Relaxed point defects in HfGe2O6 (P42/mnm)

Each is one defect in a periodic cell, named by the atoms that it adds and removes. Nearby atoms may have rearranged, and its site needn't be the most stable one. Unless it was free, the lattice is the bulk crystal's, which may come from another functional.

One O vacancy (Ge20Hf10O59, charge +2), loosely relaxed in r2SCAN:
89
Lattice="4.5692 0 -8.9561 9.1384 4.5692 0 4.5692 -9.1384 0" pbc="T T T"
O 10.605 -3.14 -8.954
Hf 9.164 -9.122 -8.949
O 15.249 -3.143 -8.944
O 7.67 -1.448 -8.941
Hf 13.714 -0.003 -8.949
O 10.538 1.449 -8.946
O 15.132 1.482 -8.935
O 12.254 3.123 -8.91
Ge 11.584 -6.703 -7.64
Ge 6.862 -2.303 -7.452
Ge 11.422 -2.28 -7.472
Ge 16.023 -2.259 -7.466
Ge 11.366 2.238 -7.465
O 10.078 -5.602 -7.373
O 14.591 -5.512 -7.375
O 8.241 -3.658 -7.388
O 12.791 -3.663 -7.368
O 10.035 -0.924 -7.384
O 14.634 -0.938 -7.376
O 8.077 0.905 -7.36
O 12.753 0.908 -7.372
O 8.321 -8.192 -7.289
O 5.508 -0.848 -7.286
O 12.297 -5.988 -6.099
O 7.796 -5.896 -6.092
O 5.912 -3.21 -6.073
O 10.513 -3.228 -6.076
O 15.116 -3.223 -6.062
O 7.786 -1.394 -6.055
O 12.341 -1.372 -6.071
O 10.425 1.334 -6.079
Ge 9.17 -4.566 -5.984
Ge 13.748 -4.54 -5.98
Ge 9.1 -0.028 -5.97
Ge 13.691 -0.012 -5.979
O 12.223 3.116 -6.028
Ge 4.361 -0.221 -5.942
O 8.36 -8.281 -4.527
Hf 6.898 -6.796 -4.515
O 9.989 -5.461 -4.516
O 5.413 -5.394 -4.493
O 12.856 -3.768 -4.487
O 8.341 -3.746 -4.486
Hf 6.852 -2.331 -4.477
Hf 11.415 -2.275 -4.483
O 5.418 -0.821 -4.516
O 9.959 -0.814 -4.465
O 8.239 0.823 -4.495
O 12.853 0.815 -4.483
O 9.911 3.68 -4.481
Hf 11.318 2.159 -4.422
Hf 11.6 -6.689 -4.324
O 5.967 -7.771 -2.956
Ge 4.57 -4.572 -2.994
Ge 9.164 -4.575 -2.993
Ge 13.771 -4.511 -2.979
Ge 4.586 0.007 -3.004
Ge 9.089 -0.039 -2.964
O 7.81 -5.92 -2.922
O 5.919 -3.211 -2.89
O 10.531 -3.232 -2.899
O 3.195 -1.375 -2.945
O 7.75 -1.365 -2.901
O 12.351 -1.358 -2.906
O 5.956 1.388 -2.932
O 12.406 -5.888 -2.789
O 10.435 1.339 -2.827
Ge 6.87 -6.851 -1.561
O 5.504 -5.503 -1.608
O 10.092 -5.49 -1.586
O 3.636 -3.647 -1.577
O 8.239 -3.626 -1.604
O 12.838 -3.612 -1.577
O 10.049 -0.956 -1.572
O 5.479 -0.921 -1.587
O 3.652 0.921 -1.62
O 8.173 0.909 -1.562
O 10.101 3.683 -1.571
Ge 2.288 -2.275 -1.478
Ge 6.85 -2.289 -1.488
Ge 11.452 -2.274 -1.501
Ge 6.831 2.266 -1.436
O 7.763 -5.968 -0.133
O 6.066 -7.656 -0.025
O 3.14 -6.016 -0.002
Hf 4.579 -4.574 -0.021
Hf 9.191 -4.492 -0.024
O 7.688 -1.459 -0.001
Hf 4.539 -0.021 -0.012

One O vacancy (Ge20Hf10O59, charge +1, atomic moments summing to 0.7 μB), loosely relaxed in r2SCAN:
89
Lattice="4.5692 0 -8.9561 9.1384 4.5692 0 4.5692 -9.1384 0" pbc="T T T"
O 7.666 -1.44 -8.953
O 15.204 -3.15 -8.946
O 15.129 1.484 -8.946
O 12.261 3.104 -8.942
Ge 11.455 -6.832 -7.483
Ge 6.859 -2.292 -7.458
Ge 11.428 -2.285 -7.472
Ge 16.001 -2.27 -7.466
Ge 11.382 2.243 -7.477
O 10.047 -5.49 -7.367
O 14.64 -5.496 -7.38
O 8.213 -3.637 -7.39
O 12.807 -3.629 -7.373
O 10.064 -0.943 -7.387
O 14.627 -0.932 -7.38
O 8.208 0.884 -7.365
O 12.764 0.911 -7.379
O 8.294 -8.199 -7.312
O 5.511 -0.855 -7.307
O 7.774 -5.899 -6.087
O 12.384 -5.897 -6.057
O 5.907 -3.205 -6.071
O 10.506 -3.211 -6.059
O 15.11 -3.214 -6.056
O 7.79 -1.393 -6.055
O 12.346 -1.361 -6.065
O 10.469 1.333 -6.073
Ge 9.146 -4.552 -5.987
Ge 13.749 -4.541 -5.974
Ge 4.394 -0.181 -5.953
Ge 9.129 -0.034 -5.981
Ge 13.694 -0.007 -5.978
O 12.267 3.125 -6.042
O 8.355 -8.276 -4.523
Hf 6.893 -6.799 -4.49
O 9.966 -5.454 -4.512
O 5.409 -5.396 -4.486
O 8.317 -3.751 -4.48
O 12.893 -3.724 -4.474
Hf 6.85 -2.319 -4.481
Hf 11.432 -2.276 -4.48
O 5.423 -0.812 -4.517
O 9.969 -0.822 -4.471
O 8.257 0.817 -4.505
O 12.86 0.82 -4.478
O 9.97 3.725 -4.471
Hf 11.552 -6.732 -4.418
Hf 11.345 2.196 -4.437
Ge 4.565 -4.572 -2.987
Ge 9.158 -4.577 -2.987
Ge 13.765 -4.516 -2.987
Ge 4.592 0.011 -3
Ge 9.1 -0.03 -2.98
O 5.967 -7.767 -2.928
O 7.8 -5.924 -2.89
O 12.378 -5.907 -2.868
O 5.92 -3.212 -2.894
O 10.515 -3.231 -2.906
O 3.209 -1.364 -2.936
O 7.765 -1.372 -2.907
O 12.346 -1.358 -2.891
O 10.453 1.341 -2.855
O 5.95 1.376 -2.935
O 5.499 -5.496 -1.597
O 10.078 -5.5 -1.583
O 3.631 -3.639 -1.579
O 8.227 -3.644 -1.592
O 12.806 -3.637 -1.587
O 5.495 -0.927 -1.597
O 10.05 -0.949 -1.58
O 3.662 0.923 -1.607
O 8.188 0.913 -1.584
O 10.078 3.658 -1.588
Ge 6.868 -6.852 -1.507
Ge 2.287 -2.276 -1.487
Ge 6.855 -2.292 -1.493
Ge 11.428 -2.29 -1.494
Ge 6.836 2.265 -1.479
Hf 4.579 -9.134 -0.008
O 6.03 -7.695 -0.048
O 3.126 -6.026 -0.003
O 7.701 -6.021 -0.006
Hf 4.578 -4.577 -0.013
Hf 9.142 -4.557 -0.003
O 6.034 -3.135 -0.004
O 7.687 -1.453 -0.009
Hf 4.555 -0.018 -0.012
Hf 9.14 -0.002 -0.003
O 5.995 1.442 -0.009

One Hf vacancy (Ge20Hf9O60, charge -4), loosely relaxed in r2SCAN:
89
Lattice="4.5692 0 -8.9561 9.1384 4.5692 0 4.5692 -9.1384 0" pbc="T T T"
O 7.639 -5.965 -8.954
Hf 13.76 -4.599 -8.933
O 15.113 -3.082 -8.95
Ge 11.361 -6.887 -7.518
Ge 11.422 -2.287 -7.469
Ge 16.046 -2.346 -7.46
Ge 6.797 -2.218 -7.487
Ge 11.492 2.317 -7.519
O 8.172 -8.17 -7.36
O 10.032 -5.455 -7.382
O 8.199 -3.613 -7.355
O 12.767 -3.646 -7.378
O 5.543 -0.957 -7.364
O 14.639 -0.961 -7.35
O 10.081 -0.924 -7.407
O 8.24 0.919 -7.359
O 12.813 0.885 -7.388
O 14.616 -5.489 -7.331
Ge 4.577 0.01 -6.195
O 12.32 -5.928 -6.073
O 10.488 -3.202 -6.056
O 12.342 -1.373 -6.054
O 5.94 1.384 -6.075
O 10.532 1.352 -6.082
O 12.355 3.194 -6.081
O 7.751 -5.886 -6.022
Ge 9.114 -4.559 -5.968
O 5.944 -3.251 -6.038
O 15.013 -3.203 -6.018
O 7.838 -1.367 -6.043
Ge 9.176 0.004 -5.988
Ge 13.718 -0.018 -5.969
Ge 13.682 -4.579 -5.922
O 8.323 -8.298 -4.514
Hf 6.862 -6.896 -4.466
O 5.397 -5.417 -4.466
O 9.957 -5.407 -4.477
O 8.289 -3.728 -4.467
Hf 6.838 -2.251 -4.513
Hf 11.439 -2.319 -4.451
O 5.432 -0.806 -4.517
O 9.988 -0.843 -4.496
O 8.32 0.837 -4.487
O 12.881 0.846 -4.498
Hf 6.855 2.284 -4.482
Hf 11.416 2.325 -4.498
O 9.955 3.727 -4.45
O 12.845 -3.764 -4.448
Ge 4.559 -4.552 -2.994
Ge 9.101 -4.575 -2.976
Ge 4.596 0.009 -3.042
Ge 9.163 -0.011 -2.995
O 5.922 -7.764 -2.882
O 12.338 -5.954 -2.889
O 7.745 -5.922 -2.881
O 5.936 -3.197 -2.909
O 10.439 -3.204 -2.92
O 3.264 -1.367 -2.946
O 7.789 -1.369 -2.907
O 12.333 -1.319 -2.925
O 10.526 1.316 -2.942
O 5.957 1.357 -2.891
Ge 13.702 -4.581 -2.768
O 5.464 -5.455 -1.576
O 10.037 -5.489 -1.605
O 3.639 -3.61 -1.613
O 8.197 -3.646 -1.557
O 12.735 -3.613 -1.6
O 10.078 -0.958 -1.608
O 5.511 -0.924 -1.585
O 3.662 0.919 -1.633
O 8.245 0.885 -1.582
O 10.106 3.599 -1.604
Ge 11.48 -2.353 -1.478
Ge 6.855 -2.283 -1.494
Ge 2.232 -2.225 -1.503
Ge 6.786 -6.887 -1.445
Ge 6.916 2.317 -1.447
O 6.043 -7.695 -0.003
O 7.715 -5.992 -0.002
Hf 4.506 -4.536 -0.003
O 6.004 -3.111 -0.003
O 3.165 -1.488 -0.014
O 7.705 -1.459 -0.004
Hf 4.517 0.03 -0.03
Hf 9.202 -0.034 -0.005
O 5.993 1.423 -0.006
O 10.639 1.394 -0.01
O 7.665 3.124 -0.005

One Hf vacancy (Ge20Hf9O60, charge -3, atomic moments summing to 0.9 μB), loosely relaxed in r2SCAN:
89
Lattice="4.5692 0 -8.9561 9.1384 4.5692 0 4.5692 -9.1384 0" pbc="T T T"
O 7.643 -5.972 -8.954
O 15.118 -3.089 -8.951
Hf 13.746 -4.596 -8.936
Ge 11.366 -6.884 -7.512
Ge 11.423 -2.287 -7.469
Ge 16.035 -2.335 -7.462
Ge 6.811 -2.23 -7.485
Ge 11.487 2.316 -7.516
O 8.175 -8.179 -7.367
O 10.036 -5.465 -7.384
O 8.202 -3.618 -7.355
O 12.771 -3.646 -7.375
O 5.53 -0.958 -7.37
O 14.638 -0.954 -7.353
O 10.078 -0.925 -7.402
O 8.238 0.923 -7.366
O 12.809 0.894 -7.39
O 14.618 -5.493 -7.34
Ge 4.574 0.01 -6.163
O 12.321 -5.928 -6.073
O 10.491 -3.206 -6.058
O 7.823 -1.36 -6.051
O 12.342 -1.369 -6.056
O 5.936 1.373 -6.078
O 10.532 1.354 -6.082
O 12.36 3.201 -6.085
O 7.758 -5.897 -6.03
Ge 9.12 -4.562 -5.969
O 5.938 -3.239 -6.046
O 15.028 -3.209 -6.028
Ge 9.173 0.006 -5.988
Ge 13.714 -0.015 -5.972
Ge 13.685 -4.58 -5.928
O 8.319 -8.297 -4.511
Hf 6.862 -6.888 -4.467
O 5.398 -5.414 -4.469
O 9.957 -5.409 -4.477
O 8.293 -3.73 -4.469
Hf 6.842 -2.255 -4.506
Hf 11.435 -2.316 -4.458
O 5.424 -0.811 -4.515
O 9.984 -0.841 -4.495
O 8.32 0.839 -4.487
O 12.88 0.844 -4.495
Hf 6.854 2.284 -4.482
Hf 11.415 2.317 -4.497
O 9.958 3.727 -4.453
O 12.853 -3.759 -4.449
Ge 4.564 -4.556 -2.992
Ge 9.105 -4.577 -2.975
Ge 4.593 0.01 -3.036
Ge 9.158 -0.008 -2.995
O 5.918 -7.772 -2.879
O 7.746 -5.924 -2.881
O 12.342 -5.943 -2.886
O 5.936 -3.201 -2.908
O 10.454 -3.21 -2.913
O 3.25 -1.361 -2.935
O 7.786 -1.365 -2.906
O 12.339 -1.332 -2.918
O 10.519 1.327 -2.933
O 5.957 1.358 -2.891
Ge 13.703 -4.58 -2.8
O 5.469 -5.465 -1.573
O 10.04 -5.494 -1.598
O 3.64 -3.617 -1.611
O 8.2 -3.645 -1.562
O 12.748 -3.612 -1.594
O 10.076 -0.953 -1.609
O 5.507 -0.924 -1.589
O 3.66 0.922 -1.624
O 8.242 0.894 -1.58
O 10.102 3.609 -1.595
Ge 6.855 -2.283 -1.495
Ge 11.466 -2.34 -1.479
Ge 2.242 -2.236 -1.501
Ge 6.911 2.313 -1.452
Ge 6.791 -6.886 -1.448
O 6.027 -7.707 0
O 7.704 -6 -0.002
Hf 4.512 -4.536 -0.002
O 6.006 -3.112 -0.004
O 3.159 -1.481 -0.012
O 7.702 -1.459 -0.004
Hf 4.531 0.026 -0.027
Hf 9.196 -0.034 -0.006
O 6.004 1.43 -0.006
O 10.634 1.401 -0.009
O 7.683 3.136 -0.008

One Ge vacancy (Ge19Hf10O60, charge -4), loosely relaxed in r2SCAN:
89
Lattice="4.5692 0 -8.9561 9.1384 4.5692 0 4.5692 -9.1384 0" pbc="T T T"
Hf 9.129 -0.022 -8.955
Hf 13.723 -4.562 -8.945
Hf 4.567 0.01 -8.667
O 8.055 -8.067 -7.52
Ge 11.436 -6.808 -7.468
Ge 6.891 -2.32 -7.509
Ge 11.427 -2.294 -7.473
Ge 15.959 -2.253 -7.49
O 5.645 -1.084 -7.535
Ge 11.402 2.241 -7.478
O 14.573 -5.511 -7.381
O 10.051 -5.424 -7.398
O 8.228 -3.642 -7.36
O 12.757 -3.649 -7.373
O 10.101 -0.929 -7.381
O 14.619 -0.931 -7.365
O 8.27 0.944 -7.39
O 12.791 0.855 -7.409
O 10.569 -7.694 -6.184
O 12.278 3.126 -6.197
O 5.961 -3.258 -6.06
O 10.495 -3.209 -6.056
O 14.999 -3.2 -6.063
O 7.846 -1.371 -6.084
O 12.355 -1.376 -6.058
O 7.739 -5.883 -6.046
O 12.357 -5.896 -6.009
Ge 9.116 -4.575 -5.955
Ge 9.157 0.012 -5.971
Ge 13.726 0 -5.964
O 10.487 1.33 -6.025
Ge 13.692 -4.584 -5.929
Hf 11.572 2.444 -4.557
Hf 6.908 -6.966 -4.5
O 5.396 -5.439 -4.475
O 9.943 -5.422 -4.47
O 8.313 -3.7 -4.47
Hf 11.428 -2.299 -4.476
Hf 6.795 -2.175 -4.525
O 9.988 -0.84 -4.485
O 8.269 0.799 -4.481
O 12.892 0.846 -4.491
Hf 6.7 2.135 -4.544
O 12.867 -3.737 -4.436
O 10.006 3.773 -4.442
O 8.272 -8.243 -4.238
O 5.46 -0.87 -4.246
Ge 4.603 -4.576 -3.011
Ge 9.093 -4.566 -2.991
Ge 4.579 0.006 -2.967
Ge 9.17 0.024 -3.01
O 10.503 1.384 -2.969
O 5.884 -7.76 -2.86
O 7.728 -5.899 -2.878
O 12.333 -5.943 -2.94
Ge 13.684 -4.595 -2.901
O 5.977 -3.245 -2.907
O 10.495 -3.221 -2.905
O 7.826 -1.377 -2.888
O 12.361 -1.379 -2.91
O 3.2 -1.35 -2.842
O 5.944 1.377 -2.815
O 3.664 -3.653 -1.657
O 5.476 -5.491 -1.563
O 10.048 -5.474 -1.583
O 8.205 -3.649 -1.578
O 10.076 -0.92 -1.638
O 8.248 0.931 -1.579
Ge 6.826 -6.865 -1.489
O 12.764 -3.668 -1.517
Ge 2.239 -2.287 -1.533
Ge 6.865 -2.286 -1.522
Ge 11.445 -2.309 -1.502
O 5.533 -0.929 -1.53
O 3.636 0.938 -1.508
Ge 6.892 2.325 -1.506
O 10.03 3.637 -1.515
O 3.223 -1.556 -0.061
O 10.681 1.322 -0.062
O 6.018 -7.665 -0.001
O 7.675 -5.98 -0.004
O 3.037 -5.913 -0.049
Hf 4.529 -4.535 -0.029
O 6.015 -3.116 -0.012
O 10.472 -3.023 -0.048
O 7.719 -1.481 -0.01
Hf 9.165 -0.033 -0.032
O 6.027 1.432 -0.014
O 7.668 3.122 -0.016

One Ge vacancy (Ge19Hf10O60, charge -3, atomic moments summing to 0.9 μB), loosely relaxed in r2SCAN:
89
Lattice="4.5692 0 -8.9561 9.1384 4.5692 0 4.5692 -9.1384 0" pbc="T T T"
O 10.587 -7.671 -8.955
Hf 13.721 -4.561 -8.948
Hf 9.131 -0.022 -8.949
Hf 4.571 0.007 -8.682
O 8.057 -8.065 -7.508
Ge 11.442 -6.803 -7.465
Ge 6.894 -2.331 -7.506
Ge 11.428 -2.294 -7.469
Ge 15.947 -2.245 -7.488
O 5.639 -1.086 -7.524
Ge 11.397 2.238 -7.483
O 14.576 -5.511 -7.377
O 10.054 -5.433 -7.394
O 8.231 -3.646 -7.36
O 12.761 -3.649 -7.372
O 10.099 -0.928 -7.377
O 14.618 -0.924 -7.366
O 8.268 0.947 -7.382
O 12.79 0.867 -7.406
O 10.564 -7.704 -6.187
O 12.288 3.142 -6.214
O 5.959 -3.252 -6.059
O 10.498 -3.212 -6.056
O 15.007 -3.201 -6.066
O 7.84 -1.369 -6.087
O 12.356 -1.372 -6.057
O 7.743 -5.887 -6.049
O 12.354 -5.896 -6.01
Ge 9.121 -4.573 -5.955
Ge 9.163 0.012 -5.966
Ge 13.722 0 -5.966
O 10.493 1.336 -6.024
Ge 13.69 -4.582 -5.93
Hf 11.571 2.444 -4.558
Hf 6.905 -6.951 -4.499
O 5.397 -5.432 -4.476
O 9.94 -5.427 -4.472
O 8.314 -3.703 -4.469
Hf 11.427 -2.298 -4.477
Hf 6.811 -2.178 -4.522
O 9.986 -0.841 -4.483
O 8.267 0.8 -4.482
O 12.891 0.851 -4.493
Hf 6.709 2.143 -4.54
O 12.872 -3.734 -4.437
O 10.01 3.77 -4.446
O 5.437 -0.88 -4.253
O 8.267 -8.262 -4.246
Ge 4.599 -4.576 -3.011
Ge 9.096 -4.567 -2.99
Ge 4.575 0.003 -2.954
Ge 9.172 0.027 -3.01
O 10.506 1.387 -2.971
O 5.892 -7.766 -2.864
O 7.732 -5.903 -2.881
O 12.331 -5.941 -2.942
Ge 13.682 -4.596 -2.907
O 5.97 -3.238 -2.908
O 10.498 -3.225 -2.904
O 7.82 -1.37 -2.886
O 12.362 -1.377 -2.909
O 3.196 -1.351 -2.84
O 5.941 1.369 -2.823
O 3.662 -3.652 -1.653
O 5.479 -5.494 -1.566
O 10.048 -5.48 -1.584
O 8.204 -3.649 -1.579
O 10.077 -0.92 -1.636
O 8.247 0.936 -1.581
Ge 6.83 -6.863 -1.492
O 12.77 -3.667 -1.517
Ge 2.234 -2.291 -1.53
Ge 6.866 -2.286 -1.518
Ge 11.444 -2.31 -1.505
O 5.526 -0.934 -1.53
O 3.634 0.937 -1.508
Ge 6.891 2.325 -1.511
O 10.03 3.637 -1.519
O 3.208 -1.546 -0.055
O 10.678 1.324 -0.058
O 7.674 -5.984 -0.004
O 3.048 -5.928 -0.044
Hf 4.535 -4.535 -0.029
O 6.017 -3.115 -0.01
O 10.481 -3.028 -0.046
O 7.715 -1.48 -0.007
Hf 9.159 -0.032 -0.034
O 6.029 1.434 -0.019
O 7.668 3.129 -0.018

One interstitial O atom (Ge20Hf10O61, charge -2), loosely relaxed in r2SCAN:
91
Lattice="4.5692 0 -8.9561 9.1384 4.5692 0 4.5692 -9.1384 0" pbc="T T T"
Hf 9.356 -8.957 -8.946
O 12.192 -6.044 -8.934
Hf 13.65 -4.569 -8.949
O 10.574 -3.196 -8.942
O 15.12 -3.154 -8.932
O 7.776 -1.588 -8.942
O 12.253 -1.492 -8.946
O 16.622 -1.361 -8.93
Hf 13.74 -0.069 -8.942
Hf 8.881 0.126 -8.91
O 15.163 1.403 -8.945
O 10.564 1.471 -8.936
O 12.314 3.156 -8.933
O 6.805 0.787 -8.733
Ge 6.898 -2.367 -7.465
Ge 11.349 -2.289 -7.472
Ge 11.463 2.293 -7.479
O 8.228 -8.216 -7.37
Ge 11.483 -6.937 -7.414
O 14.611 -5.508 -7.365
O 8.252 -3.737 -7.4
Ge 15.971 -2.318 -7.435
O 10.052 -0.91 -7.409
O 12.824 0.919 -7.385
O 10.12 -5.515 -7.254
O 12.767 -3.653 -7.344
O 5.465 -0.996 -7.35
O 14.597 -0.969 -7.32
O 8.451 1.059 -7.153
O 7.818 -1.365 -6.089
O 12.313 -1.353 -6.06
O 7.769 -5.963 -6.042
O 12.347 -5.918 -6.001
Ge 9.144 -4.57 -5.966
Ge 13.704 -4.587 -5.959
O 5.964 -3.236 -6.031
O 10.484 -3.184 -6.022
O 15.07 -3.242 -6.03
Ge 4.564 -0.043 -5.977
Ge 13.704 -0.005 -5.967
O 5.956 1.307 -6.046
O 10.639 1.322 -6.015
O 12.34 3.215 -6.046
Ge 9.261 -0.02 -5.934
O 8.312 -8.331 -4.481
O 5.392 -5.412 -4.491
O 9.975 -5.422 -4.459
O 8.295 -3.754 -4.469
O 12.872 -3.762 -4.459
Hf 11.48 -2.283 -4.454
Hf 6.919 -2.238 -4.487
O 5.432 -0.823 -4.474
O 12.864 0.831 -4.482
Hf 6.849 2.252 -4.455
O 9.972 3.721 -4.455
Hf 6.877 -6.853 -4.44
O 9.993 -0.862 -4.434
O 8.339 0.817 -4.446
Hf 11.433 2.311 -4.447
Ge 9.131 -4.592 -2.973
Ge 13.679 -4.615 -2.954
Ge 4.586 -4.497 -3.006
Ge 4.616 -0.012 -2.961
Ge 9.128 0.001 -2.951
O 5.875 -7.783 -2.886
O 7.817 -5.966 -2.904
O 10.477 -3.22 -2.909
O 5.874 -3.059 -2.944
O 3.251 -1.4 -2.866
O 7.759 -1.339 -2.863
O 5.979 1.349 -2.865
O 10.515 1.341 -2.877
O 7.798 3.157 -2.887
O 12.393 -1.411 -2.849
O 5.7 -5.235 -1.781
O 3.665 0.96 -1.694
O 10.06 -5.491 -1.555
O 12.675 -3.773 -1.581
O 3.659 -3.721 -1.554
O 8.185 -3.655 -1.592
O 10.045 -0.962 -1.605
O 10.094 3.635 -1.569
Ge 6.734 -6.87 -1.452
Ge 2.335 -2.356 -1.462
Ge 6.766 -2.269 -1.464
Ge 11.406 -2.34 -1.48
O 5.462 -0.875 -1.493
O 8.235 0.915 -1.529
Ge 6.886 2.302 -1.43
O 5.19 -6.919 -0.316
Hf 4.677 -4.882 -0.041

One interstitial O atom (Ge20Hf10O61, charge -1, atomic moments summing to 0.9 μB), loosely relaxed in r2SCAN:
91
Lattice="4.5692 0 -8.9561 9.1384 4.5692 0 4.5692 -9.1384 0" pbc="T T T"
Hf 13.649 -4.567 -8.952
O 12.201 -6.084 -8.944
O 10.586 -3.19 -8.946
O 15.127 -3.148 -8.945
O 7.731 -1.524 -8.931
O 12.25 -1.486 -8.949
Hf 13.709 -0.039 -8.942
Hf 4.704 0.067 -8.936
Hf 8.92 0.13 -8.897
O 15.165 1.41 -8.945
O 10.566 1.465 -8.93
O 12.293 3.141 -8.926
O 6.656 0.782 -8.509
Ge 6.891 -2.365 -7.457
Ge 11.364 -2.284 -7.473
Ge 15.986 -2.314 -7.466
Ge 11.445 2.289 -7.456
O 8.252 -8.204 -7.37
O 14.599 -5.518 -7.368
O 8.27 -3.724 -7.422
O 12.764 -3.661 -7.35
O 14.624 -0.959 -7.357
O 10.053 -0.914 -7.407
O 12.824 0.93 -7.371
Ge 11.499 -6.904 -7.345
O 10.116 -5.549 -7.282
O 5.425 -1.05 -7.319
O 8.45 1.053 -7.158
O 7.782 -5.948 -6.072
O 15.075 -3.24 -6.063
O 7.81 -1.361 -6.087
O 12.33 -1.353 -6.072
O 12.346 -5.912 -5.983
Ge 9.147 -4.566 -5.97
Ge 13.709 -4.583 -5.962
O 5.987 -3.256 -6.029
O 10.49 -3.194 -6.038
Ge 4.572 -0.038 -5.957
Ge 13.722 -0.003 -5.974
O 5.954 1.308 -5.986
O 10.625 1.317 -6.006
O 12.315 3.236 -6.042
Ge 9.253 -0.027 -5.923
O 8.3 -8.331 -4.463
Hf 6.866 -6.852 -4.502
O 5.39 -5.407 -4.494
O 9.981 -5.413 -4.466
O 12.873 -3.756 -4.47
O 8.301 -3.745 -4.477
Hf 11.486 -2.279 -4.47
Hf 6.913 -2.236 -4.481
O 5.411 -0.839 -4.452
O 12.87 0.844 -4.491
O 9.965 3.723 -4.459
O 9.99 -0.868 -4.431
O 8.338 0.813 -4.438
Hf 6.852 2.251 -4.418
Hf 11.43 2.317 -4.446
Ge 9.149 -4.568 -2.985
Ge 13.69 -4.591 -2.963
Ge 4.562 -4.488 -3.014
Ge 4.586 -0.014 -2.951
O 5.889 -7.77 -2.95
O 7.822 -5.95 -2.939
O 10.481 -3.208 -2.914
O 5.88 -3.077 -2.931
O 3.245 -1.395 -2.855
O 12.383 -1.391 -2.866
O 7.764 -1.342 -2.854
Ge 9.141 0 -2.947
O 10.52 1.342 -2.869
O 7.799 3.167 -2.867
O 5.936 1.354 -2.848
O 5.646 -5.273 -1.773
Ge 6.811 -6.804 -1.578
O 10.054 -5.49 -1.56
O 12.679 -3.759 -1.59
O 8.18 -3.667 -1.597
O 10.058 -0.951 -1.58
O 3.598 0.954 -1.643
O 10.102 3.654 -1.574
O 3.666 -3.702 -1.538
Ge 2.332 -2.35 -1.456
Ge 6.775 -2.26 -1.47
Ge 11.407 -2.333 -1.494
O 5.45 -0.869 -1.481
O 8.223 0.921 -1.541
Ge 6.869 2.301 -1.432
O 5.351 -7.08 -0.422
O 3.039 -6.007 -0.004
Hf 4.704 -4.83 -0.032

One interstitial Hf atom (Ge20Hf11O60, charge +4), loosely relaxed in r2SCAN:
91
Lattice="4.5692 0 -8.9561 9.1384 4.5692 0 4.5692 -9.1384 0" pbc="T T T"
O 15.185 -3.11 -8.934
O 12.397 -6.157 -8.826
O 10.334 1.526 -8.762
Ge 6.744 -2.326 -7.461
Ge 16.042 -2.222 -7.473
Ge 11.675 2.144 -7.46
Ge 9.025 2.286 -7.473
O 8.418 -8.089 -7.388
Hf 10.814 -7.037 -7.449
O 14.589 -5.358 -7.398
O 9.941 -5.323 -7.375
O 8.105 -3.621 -7.38
Ge 11.396 -2.287 -7.428
O 5.481 -0.879 -7.37
O 14.639 -0.941 -7.362
O 8.116 0.728 -7.39
O 12.752 0.751 -7.395
O 12.711 -3.676 -7.317
O 10.074 -0.901 -7.308
O 12.409 -6.127 -6.199
O 10.308 1.53 -6.215
O 7.788 -5.901 -6.07
O 5.815 -3.214 -6.081
O 10.419 -3.152 -6.052
O 15.133 -3.177 -6.086
O 12.315 3.174 -6.099
Ge 9.05 -4.464 -5.963
O 7.695 -1.448 -6.032
O 12.359 -1.427 -6.04
Ge 13.694 -0.079 -5.953
Ge 13.762 -4.376 -5.93
Ge 9.03 -0.218 -5.91
Ge 4.517 -0.078 -5.907
O 5.825 1.242 -5.744
O 8.179 -8.393 -4.473
Hf 6.901 -6.803 -4.476
O 5.413 -5.39 -4.458
O 10.011 -5.357 -4.528
O 12.806 -3.775 -4.478
Hf 6.728 -2.375 -4.457
Hf 11.376 -2.296 -4.453
O 9.965 -0.827 -4.46
O 8.27 0.798 -4.513
O 12.786 0.781 -4.513
O 9.926 3.738 -4.526
Hf 11.49 -6.789 -4.43
O 8.236 -3.776 -4.444
O 5.288 -0.933 -4.435
Hf 11.38 2.271 -4.434
O 5.907 -7.773 -2.961
Ge 4.535 -4.607 -2.986
Ge 9.17 -4.606 -3.012
Ge 13.711 -4.549 -2.997
Ge 4.516 0.02 -3.008
Ge 9.045 -0.017 -2.982
O 7.839 -5.986 -2.875
O 5.836 -3.228 -2.858
O 10.466 -3.223 -2.876
O 3.143 -1.396 -2.892
O 7.748 -1.398 -2.942
O 12.372 -1.404 -2.899
O 5.871 1.401 -2.918
O 10.374 1.359 -2.918
O 12.333 -5.943 -2.826
O 8.115 -3.674 -1.673
O 5.536 -0.91 -1.673
Ge 6.88 -6.914 -1.554
O 3.528 -3.667 -1.643
O 12.732 -3.681 -1.596
O 10.058 -0.95 -1.639
O 10.023 3.621 -1.621
O 5.54 -5.478 -1.514
O 10.029 -5.461 -1.51
Ge 2.177 -2.319 -1.522
Ge 6.831 -2.289 -1.531
Ge 11.445 -2.295 -1.508
O 3.654 0.85 -1.537
O 8.076 0.855 -1.519
Ge 6.751 2.277 -1.509
O 5.93 -7.794 -0.261
Hf 4.466 -4.452 -0.064
Hf 9.034 -4.32 -0.076
Hf 4.597 -0.312 -0.068
Hf 9.055 4.47 -0.071
O 3.105 -5.988 -0.028
O 5.879 -2.965 0
O 7.754 -1.597 -0.005
O 3.046 -1.52 -0.011
Hf 9.186 -0.117 -0.049
O 10.474 1.464 -0.017
O 7.646 3.01 -0.006
